Relaxed crystal structures

Lu3SCl7 (P3m1), relaxed in HSE06+D3:
{"group": "P3m1", "cell": {"a": 7.666, "c": 5.807}, "sites": [["Lu", "3d", 0.1608, 0.8392, 0], ["S", "1a", 0, 0, 0.244], ["Cl", "1b", "1/3", "2/3", 0.7431], ["Cl", "3d", 0.4927, 0.5073, 0.233], ["Cl", "3d", 0.8376, 0.1624, 0.7484]]}

LuSBr (Pmmn), relaxed in HSE06+D3:
{"group": "Pmmn", "origin": 2, "cell": {"a": 5.241, "b": 3.927, "c": 7.846}, "sites": [["Lu", "2b", 0.25, 0.75, 0.1394], ["S", "2a", 0.25, 0.25, 0.9079], ["Br", "2a", 0.25, 0.25, 0.3828]]}

KLuS2 (R-3m), relaxed in HSE06+D3:
{"group": "R-3m", "cell": {"a": 3.904, "c": 21.516}, "sites": [["K", "3a", 0, 0, 0], ["Lu", "3b", 0, 0, 0.5], ["S", "6c", 0, 0, 0.2344]]}

Lu2O2S (P-3m1), relaxed in HSE06+D3:
{"group": "P-3m1", "cell": {"a": 3.676, "c": 6.424}, "sites": [["Lu", "2d", "1/3", "2/3", 0.282], ["O", "2d", "1/3", "2/3", 0.63], ["S", "1a", 0, 0, 0]]}

KLuMgS3 (Cmcm), relaxed in HSE06+D3:
{"group": "Cmcm", "cell": {"a": 3.951, "b": 13.724, "c": 10.401}, "sites": [["Lu", "4a", 0, 0, 0], ["K", "4c", 0, 0.7399, 0.25], ["Mg", "4c", 0, 0.4597, 0.25], ["S", "4c", 0, 0.0612, 0.25], ["S", "8f", 0, 0.3735, 0.0539]]}

LiBaLuS3 (Cmcm), relaxed in HSE06+D3:
{"group": "Cmcm", "cell": {"a": 3.973, "b": 13.154, "c": 9.965}, "sites": [["Lu", "4a", 0, 0, 0], ["Ba", "4c", 0, 0.7446, 0.25], ["Li", "4c", 0, 0.4687, 0.25], ["S", "4c", 0, 0.0642, 0.25], ["S", "8f", 0, 0.3684, 0.0567]]}

KLuZnS3 (Cmcm), relaxed in HSE06+D3:
{"group": "Cmcm", "cell": {"a": 3.863, "b": 13.674, "c": 10.236}, "sites": [["Lu", "4a", 0, 0, 0], ["K", "4c", 0, 0.7432, 0.25], ["Zn", "4c", 0, 0.4599, 0.25], ["S", "4c", 0, 0.0628, 0.25], ["S", "8f", 0, 0.3726, 0.0592]]}

KLuBeS3 (Cmcm), relaxed in r2SCAN+rVV10:
{"group": "Cmcm", "cell": {"a": 3.781, "b": 13.819, "c": 10.143}, "sites": [["Lu", "4a", 0, 0, 0], ["K", "4c", 0, 0.7399, 0.25], ["Be", "4c", 0, 0.4586, 0.25], ["S", "4c", 0, 0.0539, 0.25], ["S", "8f", 0, 0.3782, 0.0765]]}

CsLuMgS3 (Cmcm), relaxed in HSE06+D3:
{"group": "Cmcm", "cell": {"a": 3.978, "b": 15.064, "c": 10.464}, "sites": [["Lu", "4a", 0, 0, 0], ["Cs", "4c", 0, 0.7367, 0.25], ["Mg", "4c", 0, 0.4571, 0.25], ["S", "4c", 0, 0.0492, 0.25], ["S", "8f", 0, 0.384, 0.0494]]}

CsLuMgS3 (Cmcm), relaxed in r2SCAN:
{"group": "Cmcm", "cell": {"a": 4.038, "b": 15.543, "c": 10.602}, "sites": [["Lu", "4a", 0, 0, 0], ["Cs", "4c", 0, 0.7364, 0.25], ["Mg", "4c", 0, 0.4593, 0.25], ["S", "4c", 0, 0.0478, 0.25], ["S", "8f", 0, 0.3882, 0.0504]]}
